Relaxed surfaces of GeZnIn2P4 (I-42m)

Miller indices refer to the conventional cell with roughly a = 5.7 Å, c = 11.2 Å. A slab's termination, or an adsorbate's site, needn't be the most stable one. Unless it was free, the lattice is the bulk crystal's, which may come from another functional.

A (102) slab with H added as an adsorbate (4 Ge, 1 H, 8 In, 16 P and 4 Zn atoms, net moment 1 μB), relaxed in r2SCAN+rVV10 with the first 16 atoms held:
33
Lattice="5.648 0 0 0 15.9763 0 0 0 20.5521" pbc="T T F"
P 1.471 3.901 5.663
P 1.602 11.82 5.771
P 1.216 0.097 5.911
P 1.336 8.17 5.886
In 2.545 5.993 6.418
Zn 2.559 1.991 6.456
In 2.597 14.074 6.453
Ge 2.569 9.909 6.573
In 0.074 11.985 7.832
In 0.195 3.943 7.85
Ge 0.15 0.051 7.961
P 4.35 1.887 7.981
Zn 0.114 7.953 7.985
P 4.325 9.882 8.033
P 4.365 6.039 8.155
P 4.417 14.113 8.15
P 1.587 7.887 9.911
P 1.548 15.938 9.893
P 1.483 12.039 9.995
Zn 2.865 13.958 9.998
P 1.521 4.114 10.074
Ge 2.957 5.971 10.087
In 3.024 2.068 10.186
In 2.964 10.004 10.236
Zn 5.375 4.054 11.593
In 5.425 7.911 11.634
In 5.447 0.18 11.669
P 4.394 13.824 11.84
Ge 0.149 11.928 11.894
P 4.021 5.914 12.138
P 4.407 10.116 12.338
P 4.252 2.164 12.423
H 3.698 13.713 13.068

A (102) slab with H added as an adsorbate (4 Ge, 1 H, 8 In, 16 P and 4 Zn atoms, net moment 1 μB), relaxed in r2SCAN+rVV10 with the first 16 atoms held:
33
Lattice="5.648 0 0 0 15.9763 0 0 0 20.5521" pbc="T T F"
P 1.471 3.901 5.663
P 1.602 11.82 5.771
P 1.216 0.097 5.911
P 1.336 8.17 5.886
In 2.545 5.993 6.418
Zn 2.559 1.991 6.456
In 2.597 14.074 6.453
Ge 2.569 9.909 6.573
In 0.074 11.985 7.832
In 0.195 3.943 7.85
Ge 0.15 0.051 7.961
P 4.35 1.887 7.981
Zn 0.114 7.953 7.985
P 4.325 9.882 8.033
P 4.365 6.039 8.155
P 4.417 14.113 8.15
P 1.584 7.895 9.91
P 1.537 15.879 9.907
P 1.449 12.074 10.005
In 2.953 2.018 10.107
P 1.559 4.131 10.06
Ge 2.969 6.006 10.077
Zn 2.966 13.915 10.096
In 2.932 10.047 10.243
Zn 5.446 4.257 11.554
In 5.422 7.977 11.632
In 5.387 15.681 11.641
Ge 0.026 12.035 11.888
P 4.619 2.085 12.071
P 4.013 5.96 12.153
P 4.074 13.709 12.224
P 4.381 10.136 12.328
H 3.682 2.095 13.134

A (102) slab with H added as an adsorbate (4 Ge, 1 H, 8 In, 16 P and 4 Zn atoms, net moment 1 μB), relaxed in r2SCAN+rVV10 with the first 16 atoms held:
33
Lattice="5.648 0 0 0 15.9763 0 0 0 20.5521" pbc="T T F"
P 1.471 3.901 5.663
P 1.602 11.82 5.771
P 1.216 0.097 5.911
P 1.336 8.17 5.886
In 2.545 5.993 6.418
Zn 2.559 1.991 6.456
In 2.597 14.074 6.453
Ge 2.569 9.909 6.573
In 0.074 11.985 7.832
In 0.195 3.943 7.85
Ge 0.15 0.051 7.961
P 4.35 1.887 7.981
Zn 0.114 7.953 7.985
P 4.325 9.882 8.033
P 4.365 6.039 8.155
P 4.417 14.113 8.15
P 1.591 7.899 9.908
P 1.555 15.88 9.897
P 1.448 12.065 9.986
In 2.983 2.014 10.148
P 1.567 4.12 10.055
Ge 2.973 6.006 10.077
Zn 2.971 13.902 10.112
In 2.937 10.046 10.242
Zn 5.445 4.256 11.549
In 5.43 7.979 11.628
In 5.391 15.691 11.635
Ge 0.043 12.025 11.87
P 4.661 2.081 12.059
P 4.021 5.963 12.15
P 4.099 13.705 12.211
P 4.386 10.138 12.317
H 1.044 12.106 13.035

A (102) slab (4 Ge, 8 In, 16 P and 4 Zn atoms), relaxed in r2SCAN+rVV10 with the first 16 atoms held:
32
Lattice="5.648 0 0 0 15.9763 0 0 0 20.5521" pbc="T T F"
P 1.471 3.901 5.663
P 1.602 11.82 5.771
P 1.216 0.097 5.911
P 1.336 8.17 5.886
In 2.545 5.993 6.418
Zn 2.559 1.991 6.456
In 2.597 14.074 6.453
Ge 2.569 9.909 6.573
In 0.074 11.985 7.832
In 0.195 3.943 7.85
Ge 0.15 0.051 7.961
P 4.35 1.887 7.981
Zn 0.114 7.953 7.985
P 4.325 9.882 8.033
P 4.365 6.039 8.155
P 4.417 14.113 8.15
P 1.592 7.855 9.903
P 1.542 15.929 9.895
P 1.502 12.088 10.017
P 1.525 4.104 10.07
Ge 2.972 5.943 10.094
Zn 2.944 14.014 10.067
In 3.019 2.051 10.204
In 2.898 9.982 10.22
Ge 5.39 12.06 11.474
Zn 5.384 4.001 11.599
In 5.422 7.893 11.605
In 5.365 15.971 11.629
P 4.04 5.893 12.141
P 4.159 13.794 12.172
P 4.427 10.15 12.279
P 4.299 2.086 12.389
